Relaxed structures from a DFT study of Tc on C's site in C (Fd-3m)

They can include metastable forms and reference structures, such as a clean host or a free molecule. Learned potentials proposed many of the starting structures, and made any amorphous part.

A periodic cell (C255Tc, charge +1, net moment 2 μB), relaxed in r2SCAN:
256
Lattice="-7.1195 7.1195 7.1195 7.1195 -7.1195 7.1195 7.1195 7.1195 -7.1195" pbc="T T T"
C 6.225 6.227 -6.224
C 7.113 5.343 -5.338
C 5.337 7.119 -5.335
C 6.226 4.45 -4.449
C 4.449 6.23 -4.447
C 3.562 3.56 -3.558
C 7.114 3.56 -3.56
C 5.338 5.34 -3.559
C 3.563 7.124 -3.558
C 2.677 2.673 -2.666
C 4.451 4.45 -2.67
C 8.003 4.452 -2.672
C 2.678 6.239 -2.669
C 6.228 6.23 -2.672
C 4.45 8.011 -2.671
C 3.562 1.781 -1.779
C 7.114 1.779 -1.779
C 1.797 3.569 -1.771
C 5.339 3.555 -1.784
C 8.892 3.561 -1.779
C 3.563 5.343 -1.78
C 7.117 5.337 -1.784
C 1.782 7.124 -1.78
C 5.339 7.119 -1.783
C 3.558 8.9 -1.783
C 10.631 1.766 -1.732
C 2.674 0.893 -0.887
C 6.226 0.89 -0.889
C 9.751 0.883 -0.852
C 0.926 2.676 -0.852
C 4.451 2.669 -0.889
C 8.003 2.667 -0.887
C 6.229 4.44 -0.899
C 2.678 4.455 -0.884
C 0.894 6.239 -0.884
C 4.451 6.227 -0.895
C 2.666 8.012 -0.895
C -0.001 -0.001 0.006
C 3.559 0.005 -0.003
C 7.113 0.001 0.003
C 10.669 -0.009 0.019
C 1.797 1.782 0.018
C 5.338 1.78 0
C 8.88 1.777 0.018
C 0.008 3.569 0.019
C 3.563 3.559 0.003
C 7.117 3.555 -0.003
C 1.782 5.343 0.004
C 5.341 5.322 -0.018
C -0.002 7.124 0.003
C 3.558 7.119 -0.005
C 1.761 8.902 -0.018
C 2.663 -0.88 0.885
C 6.225 -0.885 0.888
C 9.783 -0.895 0.9
C 0.891 0.893 0.896
C 4.449 0.892 0.89
C 7.998 0.89 0.9
C 11.565 0.887 0.899
C -0.888 2.673 0.899
C 2.678 2.67 0.9
C 6.228 2.667 0.89
C 9.786 2.667 0.896
C 4.451 4.444 0.888
C 8.013 4.44 0.885
C 0.894 4.455 0.9
C -0.891 6.239 0.9
C 2.67 6.231 0.892
C 6.235 6.192 0.853
C 0.883 8.012 0.888
C 4.449 8.01 0.873
C 2.631 9.796 0.853
C 0.879 11.574 0.885
C 5.352 7.072 1.733
C 3.511 8.913 1.733
C 3.55 -1.762 1.772
C 7.119 -1.774 1.78
C 10.679 -1.783 1.785
C 1.776 0.005 1.781
C 5.337 0.004 1.78
C 8.895 0.001 1.785
C -0.001 1.781 1.784
C 3.563 1.781 1.785
C 7.114 1.779 1.785
C 10.677 1.779 1.784
C -1.78 3.56 1.784
C 1.782 3.559 1.785
C 5.339 3.556 1.78
C 8.901 3.555 1.781
C -0.002 5.343 1.785
C 3.558 5.334 1.78
C 7.127 5.321 1.772
C -1.78 7.124 1.785
C 1.773 7.119 1.78
C -0.005 8.9 1.78
C -1.782 10.675 1.785
C 1.76 10.688 1.772
C 6.227 -2.652 2.671
C 9.793 -2.668 2.673
C 2.631 -2.633 2.664
C 0.879 -0.88 2.67
C 4.445 -0.882 2.667
C 8.01 -0.885 2.673
C -0.893 0.892 2.672
C 2.669 0.892 2.671
C 6.227 0.892 2.672
C 9.788 0.89 2.673
C -2.669 2.668 2.672
C 0.889 2.669 2.673
C 4.45 2.668 2.672
C 8.008 2.667 2.671
C -0.892 4.45 2.673
C 2.666 4.444 2.673
C 6.231 4.441 2.667
C -2.669 6.23 2.671
C 0.883 6.227 2.673
C 4.449 6.212 2.671
C -0.893 8.011 2.672
C 2.651 8.01 2.671
C -2.669 9.788 2.672
C 0.88 9.792 2.667
C 3.511 -3.513 3.546
C 7.165 -3.513 3.574
C 1.761 -1.762 3.558
C 5.338 -1.769 3.56
C 8.916 -1.762 3.563
C -0.006 0.004 3.559
C 3.558 0.004 3.559
C 7.119 0.004 3.561
C -1.781 1.78 3.56
C 1.779 1.78 3.56
C 5.338 1.78 3.56
C 8.898 1.78 3.56
C -3.557 3.555 3.559
C -0.006 3.555 3.561
C 3.558 3.556 3.561
C 7.119 3.556 3.559
C -1.781 5.34 3.56
C 1.761 5.322 3.563
C 5.338 5.328 3.56
C -3.557 7.119 3.559
C -0.005 7.119 3.561
C 3.511 7.072 3.574
C -1.781 8.899 3.56
C 1.767 8.899 3.56
C 4.449 -2.652 4.449
C 2.666 -0.885 4.447
C 0.889 0.89 4.448
C 4.45 0.892 4.448
C 8.008 0.892 4.45
C -0.893 2.668 4.448
C 2.669 2.667 4.45
C 6.227 2.668 4.448
C 9.788 2.669 4.448
C -2.671 4.45 4.448
C 8.01 4.444 4.447
C -4.446 6.227 4.447
C -0.894 6.23 4.45
C 6.227 6.212 4.449
C -2.669 8.011 4.448
C -0.893 9.788 4.448
C 2.651 9.788 4.449
C 8.045 -2.633 4.457
C 6.231 -0.882 4.453
C 0.879 4.44 4.45
C 4.445 4.441 4.453
C 2.631 6.192 4.457
C 0.88 8.006 4.453
C 6.401 -4.277 4.623
C 4.276 7.837 4.623
C 3.558 -1.774 5.341
C 7.127 -1.762 5.349
C 1.782 0.001 5.335
C 5.339 0.004 5.341
C -0.001 1.779 5.336
C 3.563 1.779 5.336
C 7.114 1.781 5.336
C -1.782 3.56 5.336
C 1.776 3.555 5.339
C 5.337 3.556 5.341
C 8.895 3.559 5.335
C -3.56 5.343 5.335
C -0.006 5.337 5.339
C 3.55 5.321 5.349
C 7.119 5.334 5.341
C -5.335 7.119 5.341
C -1.782 7.124 5.336
C 1.76 7.111 5.349
C 7.165 -5.326 5.387
C 5.352 -3.513 5.387
C 5.325 7.072 5.387
C 6.227 -6.229 6.247
C 4.449 -4.451 6.247
C 2.67 -2.672 6.228
C 0.894 -0.895 6.22
C 4.451 -0.885 6.232
C -0.888 0.887 6.222
C 2.678 0.89 6.22
C 6.228 0.892 6.23
C -2.674 2.673 6.222
C 0.891 2.667 6.225
C 4.449 2.667 6.23
C 7.998 2.67 6.22
C 2.663 4.44 6.235
C 6.225 4.444 6.232
C -4.456 4.455 6.22
C -0.894 4.452 6.225
C -2.671 6.239 6.22
C 0.879 6.224 6.235
C 6.235 -2.633 6.267
C 4.442 6.192 6.267
C 5.338 -5.34 7.131
C 3.558 -3.559 7.126
C 1.782 -1.784 7.116
C 5.341 -1.762 7.138
C 0.008 -0.009 7.102
C 3.563 0.001 7.117
C -1.781 1.78 7.109
C 1.797 1.777 7.102
C 5.338 1.78 7.12
C -3.57 3.569 7.102
C -0.001 3.56 7.114
C 3.559 3.555 7.123
C 7.113 3.559 7.117
C -5.345 5.343 7.116
C 1.775 5.336 7.124
C 5.336 5.322 7.138
C -1.784 5.358 7.102
C 4.451 -2.668 8.015
C 2.678 -0.895 8.005
C 0.926 0.883 7.973
C 4.451 0.89 8.01
C -0.892 2.669 7.992
C 2.674 2.667 8.008
C 6.226 2.669 8.01
C 0.887 4.448 8.012
C 4.448 4.44 8.02
C -2.678 4.487 7.973
C 3.563 -1.783 8.901
C 1.797 -0.009 8.891
C 0.046 1.766 8.853
C 3.562 1.779 8.899
C -1.795 3.607 8.853
C 1.784 3.561 8.899
C -0.719 0.717 9.617
C -2.844 2.842 9.617
C 2.678 -2.68 9.789
C 0.926 -0.927 9.783
C 2.677 0.887 9.787
C 0.906 2.669 9.791
C 1.797 -1.798 10.677
C 0.046 -0.047 10.666
Tc -1.781 1.78 10.68
C 1.79 1.78 10.68
C 0.906 0.891 11.569
C 0.887 -0.888 13.348

A periodic cell (C255Tc, net moment 1 μB), relaxed in r2SCAN:
256
Lattice="-7.1195 7.1195 7.1195 7.1195 -7.1195 7.1195 7.1195 7.1195 -7.1195" pbc="T T T"
C 7.117 7.119 -7.116
C 6.225 6.227 -6.225
C 7.113 5.343 -5.339
C 5.337 7.119 -5.337
C 6.226 4.449 -4.448
C 4.449 6.23 -4.447
C 6.226 8.011 -4.448
C 3.561 3.56 -3.558
C 7.116 3.56 -3.56
C 5.338 5.34 -3.559
C 3.564 7.125 -3.558
C 2.674 2.672 -2.667
C 4.45 4.449 -2.67
C 8.004 4.452 -2.673
C 2.68 6.241 -2.669
C 6.228 6.23 -2.671
C 4.451 8.011 -2.67
C 2.67 9.788 -2.671
C 3.561 1.781 -1.78
C 1.795 3.57 -1.772
C 5.34 3.554 -1.785
C 8.896 3.56 -1.781
C 3.564 5.343 -1.78
C 7.118 5.336 -1.785
C 1.783 7.126 -1.779
C 5.34 7.119 -1.782
C 3.559 8.9 -1.782
C 10.639 1.763 -1.74
C 2.672 0.893 -0.889
C 6.227 0.891 -0.891
C 9.755 0.886 -0.857
C 13.343 0.89 -0.879
C 0.922 2.674 -0.857
C 4.45 2.669 -0.891
C 8.005 2.667 -0.889
C 6.229 4.438 -0.901
C 2.678 4.454 -0.885
C 0.895 6.241 -0.884
C 4.452 6.227 -0.894
C 8.013 6.225 -0.898
C 2.668 8.012 -0.893
C 6.231 8.007 -0.895
C 3.558 0.006 -0.004
C 7.114 0.001 0.003
C 10.67 -0.01 0.017
C 1.795 1.784 0.016
C 5.338 1.78 -0.001
C 8.882 1.776 0.016
C 0.007 3.57 0.017
C 3.563 3.558 0.003
C 7.119 3.553 -0.004
C 1.783 5.344 0.005
C 5.343 5.318 -0.019
C -0.001 7.126 0.005
C 3.56 7.119 -0.002
C 7.126 7.109 -0.016
C 1.763 8.903 -0.015
C 2.663 -0.879 0.885
C 6.226 -0.883 0.887
C 9.784 -0.895 0.899
C 0.889 0.893 0.894
C 4.449 0.893 0.889
C 8 0.89 0.899
C 11.566 0.887 0.896
C -0.889 2.672 0.896
C 2.677 2.669 0.899
C 6.228 2.667 0.889
C 9.788 2.667 0.894
C 4.451 4.443 0.887
C 8.014 4.438 0.885
C 0.893 4.454 0.899
C -0.891 6.241 0.902
C 2.672 6.231 0.893
C 6.232 6.187 0.852
C 0.885 8.012 0.89
C 4.453 8.009 0.88
C -0.893 9.788 0.892
C 2.636 9.793 0.857
C 0.88 11.574 0.886
C 5.36 7.065 1.733
C 3.519 8.916 1.741
C 3.549 -1.759 1.771
C 7.118 -1.773 1.781
C 10.679 -1.783 1.786
C 1.774 0.006 1.78
C 5.337 0.005 1.779
C 8.896 0.001 1.785
C -0.002 1.781 1.782
C 3.562 1.781 1.784
C 7.115 1.779 1.784
C 10.679 1.779 1.782
C -1.78 3.56 1.783
C 1.781 3.558 1.785
C 5.34 3.555 1.779
C 8.903 3.553 1.78
C -0.002 5.343 1.786
C 3.559 5.333 1.781
C 7.128 5.318 1.771
C -1.78 7.125 1.786
C 1.776 7.119 1.782
C -0.003 8.9 1.781
C -1.782 10.674 1.786
C 1.763 10.689 1.773
C 6.393 7.835 2.505
C 6.227 -2.651 2.671
C 9.793 -2.667 2.674
C 2.631 -2.628 2.666
C 0.877 -0.878 2.67
C 4.446 -0.88 2.667
C 8.011 -0.883 2.673
C 2.668 0.893 2.67
C 6.227 0.892 2.672
C 9.789 0.891 2.672
C -2.668 2.668 2.671
C 0.888 2.669 2.672
C 4.45 2.667 2.672
C 8.009 2.667 2.67
C -0.892 4.449 2.672
C 2.666 4.443 2.673
C 6.231 4.44 2.667
C 9.8 4.438 2.67
C -2.669 6.23 2.671
C 0.884 6.227 2.674
C 4.45 6.21 2.671
C 8.046 6.187 2.666
C -0.892 8.011 2.673
C 2.659 8.009 2.675
C -2.67 9.787 2.673
C 0.884 9.792 2.668
C 3.511 -3.506 3.539
C 7.166 7.065 3.539
C 7.166 -3.506 3.581
C 1.759 -1.759 3.556
C 5.338 -1.767 3.56
C 8.918 -1.759 3.564
C -0.007 0.005 3.559
C 3.558 0.005 3.559
C 7.119 0.005 3.561
C -1.781 1.78 3.56
C 1.778 1.78 3.56
C 5.338 1.78 3.56
C 8.899 1.78 3.56
C -3.555 3.554 3.559
C -0.007 3.554 3.562
C 3.558 3.555 3.561
C 7.119 3.555 3.559
C -1.781 5.34 3.56
C 1.759 5.318 3.564
C 5.338 5.327 3.56
C 8.918 5.318 3.556
C -3.558 7.119 3.559
C -0.004 7.119 3.561
C 3.511 7.065 3.581
C -1.781 8.899 3.56
C 1.773 8.899 3.56
C 4.45 -2.651 4.449
C 2.666 -0.883 4.447
C 0.888 0.891 4.448
C 4.45 0.892 4.449
C 8.009 0.893 4.45
C -0.893 2.668 4.449
C 2.668 2.667 4.45
C 6.227 2.667 4.449
C -2.67 4.449 4.448
C 8.011 4.443 4.447
C -4.446 6.227 4.447
C -0.893 6.23 4.449
C 6.227 6.21 4.449
C -2.67 8.011 4.448
C -0.892 9.787 4.448
C 2.659 9.789 4.445
C 8.046 -2.628 4.454
C 6.231 -0.88 4.453
C 0.877 4.438 4.45
C 4.446 4.44 4.453
C 2.631 6.187 4.454
C 0.884 8.007 4.452
C 6.393 -4.276 4.615
C 4.284 7.835 4.615
C 3.559 -1.773 5.34
C 7.128 -1.759 5.35
C 1.781 0.001 5.336
C 5.34 0.005 5.341
C -0.002 1.779 5.338
C 3.562 1.779 5.336
C 7.115 1.781 5.336
C -1.782 3.56 5.338
C 1.774 3.553 5.341
C 5.337 3.555 5.341
C 8.896 3.558 5.336
C -3.56 5.343 5.335
C -0.006 5.336 5.34
C 3.549 5.318 5.35
C 7.118 5.333 5.34
C -5.338 7.119 5.338
C -1.782 7.125 5.334
C 1.763 7.109 5.348
C -0.003 8.898 5.34
C 7.158 -5.323 5.379
C 5.36 -3.506 5.388
C 5.317 7.065 5.388
C 4.453 -4.449 6.24
C 2.672 -2.671 6.227
C 4.451 -0.883 6.233
C 2.677 0.89 6.221
C 6.228 0.893 6.231
C -2.673 2.672 6.225
C 0.889 2.667 6.227
C 4.449 2.667 6.231
C 8 2.669 6.221
C 2.663 4.438 6.236
C 6.226 4.443 6.233
C -4.455 4.454 6.221
C -0.894 4.452 6.226
C -2.671 6.241 6.218
C 0.88 6.225 6.235
C 8.005 6.231 6.227
C 6.232 -2.628 6.268
C 4.445 6.187 6.268
C 5.338 -5.34 7.125
C 3.56 -3.56 7.122
C 1.783 -1.784 7.116
C 5.343 -1.759 7.14
C 3.563 0.001 7.118
C -1.781 1.78 7.114
C 1.795 1.776 7.104
C 5.338 1.78 7.121
C -3.569 3.57 7.104
C -0.003 3.56 7.117
C 3.558 3.553 7.124
C 7.114 3.558 7.118
C -5.345 5.344 7.116
C 1.775 5.335 7.124
C 5.334 5.318 7.14
C -1.785 5.361 7.1
C 4.452 -2.667 8.014
C 2.678 -0.895 8.005
C 0.922 0.886 7.977
C 4.45 0.891 8.011
C -0.896 2.67 8
C 2.672 2.667 8.009
C 0.886 4.448 8.013
C 4.448 4.438 8.021
C -2.675 4.492 7.972
C 3.564 -1.783 8.9
C 1.795 -0.01 8.892
C 0.038 1.763 8.861
C 3.561 1.779 8.9
C -1.802 3.614 8.852
C 1.781 3.56 8.902
C -2.836 2.844 9.625
C 2.674 0.887 9.788
C 0.899 2.67 9.795
Tc -1.781 1.78 10.68
C 1.784 1.78 10.68
C 0.899 0.89 11.565

A periodic cell (C255Tc, charge -1), relaxed in r2SCAN:
256
Lattice="-7.1195 7.1195 7.1195 7.1195 -7.1195 7.1195 7.1195 7.1195 -7.1195" pbc="T T T"
C 6.225 6.227 -6.225
C 7.113 5.343 -5.339
C 5.337 7.119 -5.337
C 6.227 4.449 -4.448
C 4.449 6.23 -4.447
C 3.561 3.56 -3.558
C 7.116 3.56 -3.561
C 5.338 5.34 -3.559
C 3.564 7.125 -3.558
C 2.674 2.672 -2.667
C 4.45 4.449 -2.67
C 8.004 4.452 -2.672
C 2.68 6.241 -2.67
C 6.228 6.23 -2.671
C 4.451 8.012 -2.671
C 3.561 1.781 -1.779
C 7.116 1.778 -1.779
C 1.796 3.569 -1.77
C 5.34 3.554 -1.785
C 8.896 3.558 -1.781
C 3.564 5.343 -1.78
C 7.118 5.336 -1.785
C 1.783 7.125 -1.78
C 5.34 7.119 -1.782
C 3.559 8.901 -1.782
C 10.632 1.755 -1.733
C 2.673 0.893 -0.887
C 6.227 0.891 -0.89
C 9.75 0.888 -0.851
C 0.927 2.671 -0.851
C 4.45 2.669 -0.89
C 8.004 2.667 -0.887
C 6.228 4.438 -0.901
C 2.678 4.454 -0.885
C 0.894 6.239 -0.885
C 4.452 6.227 -0.894
C 2.666 8.012 -0.894
C -0.003 0.002 0.003
C 3.559 0.006 -0.003
C 7.113 0 0.004
C 10.669 -0.009 0.018
C 1.799 1.785 0.021
C 5.338 1.78 0
C 8.878 1.775 0.02
C 0.008 3.569 0.018
C 3.564 3.56 0.004
C 7.118 3.554 -0.003
C 1.783 5.344 0.005
C 5.344 5.319 -0.02
C -0.001 7.125 0.004
C 3.561 7.121 -0.002
C 1.759 8.904 -0.02
C 2.664 -0.881 0.886
C 6.225 -0.886 0.888
C 9.783 -0.895 0.9
C 0.891 0.893 0.895
C 4.449 0.892 0.891
C 7.997 0.89 0.902
C 11.566 0.888 0.895
C -0.889 2.672 0.895
C 2.68 2.669 0.902
C 6.228 2.668 0.891
C 9.786 2.667 0.895
C 4.452 4.445 0.888
C 8.013 4.44 0.886
C 0.894 4.454 0.9
C -0.892 6.241 0.902
C 2.672 6.233 0.894
C 6.23 6.191 0.852
C 0.884 8.012 0.888
C 4.451 8.012 0.882
C 2.63 9.791 0.852
C 0.879 11.574 0.886
C 5.363 7.073 1.734
C 3.512 8.924 1.734
C 3.549 -1.763 1.771
C 7.116 -1.777 1.782
C 10.678 -1.784 1.786
C 1.775 0.006 1.78
C 5.337 0.002 1.78
C 8.894 0 1.786
C -0.001 1.781 1.783
C 3.564 1.781 1.786
C 7.113 1.778 1.786
C 10.678 1.778 1.783
C -1.78 3.56 1.783
C 1.783 3.56 1.786
C 5.34 3.557 1.78
C 8.902 3.554 1.78
C -0.001 5.343 1.786
C 3.561 5.337 1.782
C 7.128 5.322 1.771
C -1.779 7.125 1.786
C 1.776 7.121 1.782
C -0.003 8.901 1.78
C -1.783 10.674 1.786
C 1.761 10.688 1.771
C 6.226 -2.661 2.673
C 9.793 -2.668 2.673
C 2.63 -2.632 2.669
C 0.877 -0.879 2.671
C 4.446 -0.885 2.668
C 8.011 -0.886 2.673
C -0.893 0.892 2.671
C 2.669 0.892 2.671
C 6.226 0.891 2.673
C 9.789 0.891 2.672
C -2.669 2.667 2.671
C 0.888 2.669 2.672
C 4.451 2.669 2.673
C 8.008 2.668 2.671
C -0.892 4.449 2.672
C 2.666 4.445 2.673
C 6.231 4.445 2.668
C -2.669 6.23 2.671
C 0.884 6.227 2.673
C 4.451 6.221 2.673
C -0.892 8.012 2.673
C 2.66 8.012 2.673
C -2.67 9.787 2.673
C 0.884 9.792 2.668
C 3.512 -3.513 3.536
C 7.165 -3.513 3.585
C 1.759 -1.76 3.555
C 5.338 -1.776 3.56
C 8.918 -1.76 3.565
C -0.007 0.005 3.559
C 3.559 0.002 3.559
C 7.118 0.002 3.562
C -1.781 1.78 3.56
C 1.779 1.78 3.56
C 5.338 1.78 3.56
C 8.898 1.78 3.56
C -3.555 3.554 3.559
C -0.007 3.554 3.562
C 3.559 3.557 3.562
C 7.118 3.557 3.559
C -1.781 5.34 3.56
C 1.759 5.319 3.565
C 5.338 5.335 3.56
C -3.559 7.119 3.559
C -0.003 7.119 3.562
C 3.512 7.073 3.585
C -1.781 8.899 3.56
C 1.775 8.899 3.56
C 4.451 -2.661 4.447
C 2.666 -0.886 4.447
C 0.888 0.891 4.448
C 4.451 0.891 4.448
C 8.008 0.892 4.449
C -0.893 2.667 4.449
C 2.669 2.668 4.449
C 6.226 2.669 4.448
C 9.789 2.669 4.448
C -2.67 4.449 4.448
C 0.877 4.438 4.45
C 8.011 4.445 4.447
C -4.446 6.227 4.447
C -0.893 6.23 4.449
C 6.226 6.221 4.447
C -2.67 8.012 4.448
C -0.892 9.787 4.448
C 2.66 9.786 4.447
C 8.047 -2.632 4.452
C 6.231 -0.885 4.452
C 4.446 4.445 4.452
C 2.63 6.191 4.452
C 0.884 8.007 4.452
C 6.392 -4.286 4.614
C 4.285 7.846 4.614
C 3.561 -1.777 5.338
C 7.128 -1.763 5.349
C 1.783 0 5.334
C 5.34 0.002 5.34
C -0.001 1.778 5.338
C 3.564 1.778 5.335
C 7.113 1.781 5.335
C -1.782 3.56 5.338
C 1.775 3.554 5.34
C 5.337 3.557 5.34
C 8.894 3.56 5.334
C -3.561 5.343 5.334
C -0.007 5.336 5.34
C 3.549 5.322 5.349
C 7.116 5.337 5.338
C -5.338 7.121 5.338
C -1.783 7.125 5.335
C 1.761 7.11 5.349
C 7.165 -5.315 5.387
C 5.363 -3.513 5.387
C 5.314 7.073 5.387
C 6.226 -6.227 6.239
C 4.451 -4.453 6.239
C 2.672 -2.673 6.227
C 0.894 -0.895 6.22
C 4.452 -0.886 6.232
C -0.889 0.888 6.225
C 2.68 0.89 6.218
C 6.228 0.892 6.23
C -2.673 2.672 6.225
C 0.891 2.667 6.225
C 4.449 2.668 6.23
C 7.997 2.669 6.218
C 2.664 4.44 6.235
C 6.225 4.445 6.232
C -4.456 4.454 6.22
C -0.894 4.452 6.225
C -2.67 6.241 6.218
C 0.879 6.225 6.235
C 6.23 -2.632 6.268
C 4.447 6.191 6.268
C 5.338 -5.34 7.124
C 3.561 -3.562 7.122
C 1.783 -1.785 7.115
C 5.344 -1.76 7.14
C 0.008 -0.009 7.103
C 3.564 0 7.116
C -1.781 1.78 7.116
C 1.799 1.775 7.1
C 5.338 1.78 7.12
C -3.57 3.569 7.103
C -0.003 3.558 7.117
C 3.559 3.554 7.124
C 7.113 3.56 7.116
C -5.345 5.344 7.115
C 1.774 5.335 7.125
C 5.333 5.319 7.14
C -1.786 5.36 7.1
C 4.452 -2.668 8.014
C 2.678 -0.895 8.005
C 0.927 0.888 7.972
C 4.45 0.891 8.01
C -0.894 2.667 8.001
C 2.673 2.667 8.008
C 6.227 2.669 8.01
C 0.886 4.446 8.013
C 4.449 4.438 8.021
C -2.673 4.488 7.972
C 3.564 -1.784 8.9
C 1.796 -0.009 8.89
C 0.045 1.755 8.853
C 3.561 1.778 8.9
C -1.805 3.606 8.853
C 1.781 3.558 8.902
C -0.727 0.726 9.626
C -2.835 2.834 9.626
C 2.68 -2.681 9.79
C 0.927 -0.928 9.788
C 2.674 0.888 9.787
C 0.897 2.667 9.793
C 1.799 -1.8 10.674
C 0.045 -0.047 10.655
Tc -1.781 1.78 10.68
C 1.783 1.78 10.68
C 0.897 0.893 11.567
C 0.886 -0.887 13.346
